Relaxed surfaces of WBeN2 (R3m)

Miller indices refer to the conventional cell with roughly a = 2.9 Å, c = 14.8 Å. A slab's termination, or an adsorbate's site, needn't be the most stable one. Unless it was free, the lattice is the bulk crystal's, which may come from another functional.

A (10-11) slab (6 Be, 12 N and 6 W atoms), relaxed in r2SCAN with the first 8 atoms held:
24
Lattice="2.8467 0 0 -1.4234 5.12 0 0 0 28.1773" pbc="T T F"
W 1.423 0.555 12.237
N 0 2.075 12.822
N 1.423 4.582 13.247
Be 1.423 2.982 13.507
W 0 0.951 14.67
N 1.423 2.47 15.256
N 0 4.978 15.68
Be 0 3.377 15.941
W 0 5.05 7.4
N 0 1.337 8.003
N 1.423 3.859 8.245
Be 1.423 2.247 8.536
W 0 0.175 9.799
N 1.423 1.683 10.398
N 0 4.198 10.788
Be 0 2.588 11.072
W 1.423 1.353 17.109
N 0 2.85 17.679
N 0 0.265 18.103
Be 1.423 3.754 18.383
W 0 1.67 19.601
N 1.423 3.257 20.049
N 1.423 0.614 20.501
Be 0 4.134 20.461

A (11-20) slab (8 Be, 16 N and 8 W atoms), relaxed in r2SCAN:
32
Lattice="4.9307 0 0 1.6436 5.0536 0 0 0 24.7035" pbc="T T F"
N 1.575 3.653 7.284
N 4.848 1.311 7.446
W 5.178 4.935 7.465
Be 1.361 2.094 7.584
Be 4.063 2.096 8.747
W 2.547 4.922 8.73
N 2.431 1.321 8.817
N 4.143 3.729 8.792
N 4.95 1.295 10.225
Be 1.638 2.091 10.23
N 1.676 3.723 10.193
W 4.941 4.954 10.223
N 2.485 1.295 11.645
Be 4.141 2.083 11.624
N 4.134 3.709 11.644
W 2.49 4.946 11.632
N 4.951 1.295 13.058
Be 1.676 2.083 13.079
N 1.668 3.709 13.06
W 4.955 4.946 13.072
N 2.484 1.295 14.478
Be 4.103 2.091 14.473
N 4.141 3.723 14.511
W 2.476 4.954 14.48
N 4.896 1.321 15.887
N 1.678 3.729 15.912
Be 1.597 2.096 15.957
W 5.012 4.922 15.973
Be 3.826 2.094 17.12
W 2.712 4.935 17.238
N 2.383 1.311 17.257
N 4.041 3.653 17.419

A (01-15) slab (7 Be, 14 N and 7 W atoms), relaxed in r2SCAN with the first 10 atoms held:
28
Lattice="2.8467 0 0 1.4234 6.5132 0 0 0 27.3852" pbc="T T F"
N 2.847 4.704 11.976
N 1.423 1.095 12.219
W 2.847 2.576 12.364
Be 1.423 4.794 13.109
N 1.423 3.148 13.888
N 1.423 6.053 14.131
W 1.423 1.021 14.277
Be 2.847 3.239 15.021
N 2.847 1.593 15.801
N 2.847 4.497 16.044
Be 1.423 2.745 8.064
N 1.424 1.232 8.26
N 1.423 4.302 8.269
W 2.847 5.763 8.643
Be 2.847 1.347 9.223
N 1.423 6.237 10.136
N 2.847 2.658 10.279
W 1.424 4.13 10.447
Be 2.847 6.341 11.235
W 1.414 5.968 16.2
Be 1.437 1.592 16.956
N 1.376 0.005 17.697
N 1.484 2.896 17.935
W 2.901 4.419 18.104
Be 1.797 6.481 19.226
N 1.495 4.841 19.575
W 1.512 2.806 19.855
N 2.94 1.425 19.98

A (10-14) slab (14 Be, 28 N and 14 W atoms), relaxed in r2SCAN with the first 22 atoms held:
56
Lattice="5.6934 0 0 2.8467 6.0286 0 0 0 29.2063" pbc="T T F"
N 1.423 0.254 12.127
N 4.27 0.254 12.127
W 2.847 1.881 12.204
W 5.693 1.881 12.204
Be 2.847 5.177 12.387
Be 5.693 5.177 12.387
N 1.423 2.473 13.57
N 4.27 2.473 13.57
N 2.847 4.939 14.193
N 5.693 4.939 14.193
W 1.423 0.537 14.271
W 4.27 0.537 14.271
Be 4.27 3.832 14.454
Be 7.117 3.832 14.454
N 2.847 1.129 15.636
N 5.693 1.129 15.636
N 4.27 3.594 16.26
N 7.117 3.594 16.26
W 2.847 5.221 16.338
W 5.693 5.221 16.338
Be 2.847 2.488 16.521
Be 5.693 2.488 16.521
N 5.694 0.339 7.144
Be 5.694 1.93 7.6
N 4.288 2.986 7.927
N 7.099 2.986 7.927
W 2.847 4.772 7.973
W 5.694 4.524 8.154
Be 2.847 2.199 8.291
N 4.256 5.174 9.42
N 7.131 5.174 9.42
N 2.847 1.598 9.985
N 5.694 1.598 10.13
W 4.269 3.217 10.133
W 7.119 3.217 10.133
Be 1.388 0.525 10.291
Be 4.306 0.525 10.291
N 2.847 3.809 11.499
N 5.694 3.822 11.496
N 4.27 5.816 17.714
N 7.117 5.808 17.677
N 2.835 2.264 18.332
N 5.705 2.264 18.331
W 4.27 3.871 18.417
W 7.117 3.874 18.412
Be 4.27 1.133 18.565
Be 1.423 1.175 18.601
N 2.839 4.455 19.796
N 5.701 4.455 19.796
N 4.27 0.852 20.234
N 1.424 0.942 20.402
Be 2.849 5.978 20.355
Be 5.691 5.978 20.355
W 2.895 2.554 20.511
W 5.645 2.554 20.511
N 4.27 2.964 21.75

A (0001) slab (9 Be, 18 N and 9 W atoms), relaxed in r2SCAN with the first 18 atoms held:
36
Lattice="2.8467 0 0 1.4234 7.396 0 0 0 29.9008" pbc="T T F"
N 0 0 11.638
N 1.423 2.465 11.638
N 2.847 4.931 11.638
Be 2.847 1.644 12.424
Be 1.423 4.109 12.424
Be 2.847 6.574 12.424
N 2.847 1.644 14.045
N 1.423 4.109 14.045
N 2.847 6.574 14.045
W 0 0 15.286
W 1.423 2.465 15.286
W 2.847 4.931 15.286
N 2.847 1.644 16.692
N 1.423 4.109 16.692
N 2.847 6.574 16.692
Be 1.423 0.822 17.477
Be 2.847 3.287 17.477
Be 1.423 5.752 17.477
Be 1.423 5.864 8.139
N 2.847 5.042 8.879
N 1.423 7.308 8.938
N 1.423 2.473 9.007
W 1.423 0.83 10.156
W 2.847 3.28 10.163
W 1.423 5.765 10.314
N 1.423 0.85 19.088
N 2.847 3.298 19.139
N 1.423 5.716 19.095
W 2.847 1.643 20.316
W 2.847 6.562 20.303
W 1.423 4.138 20.428
N 1.423 5.82 21.626
N 2.847 3.182 21.793
N 1.423 0.797 21.897
Be 1.423 2.469 22.233
Be 1.423 7.302 22.208
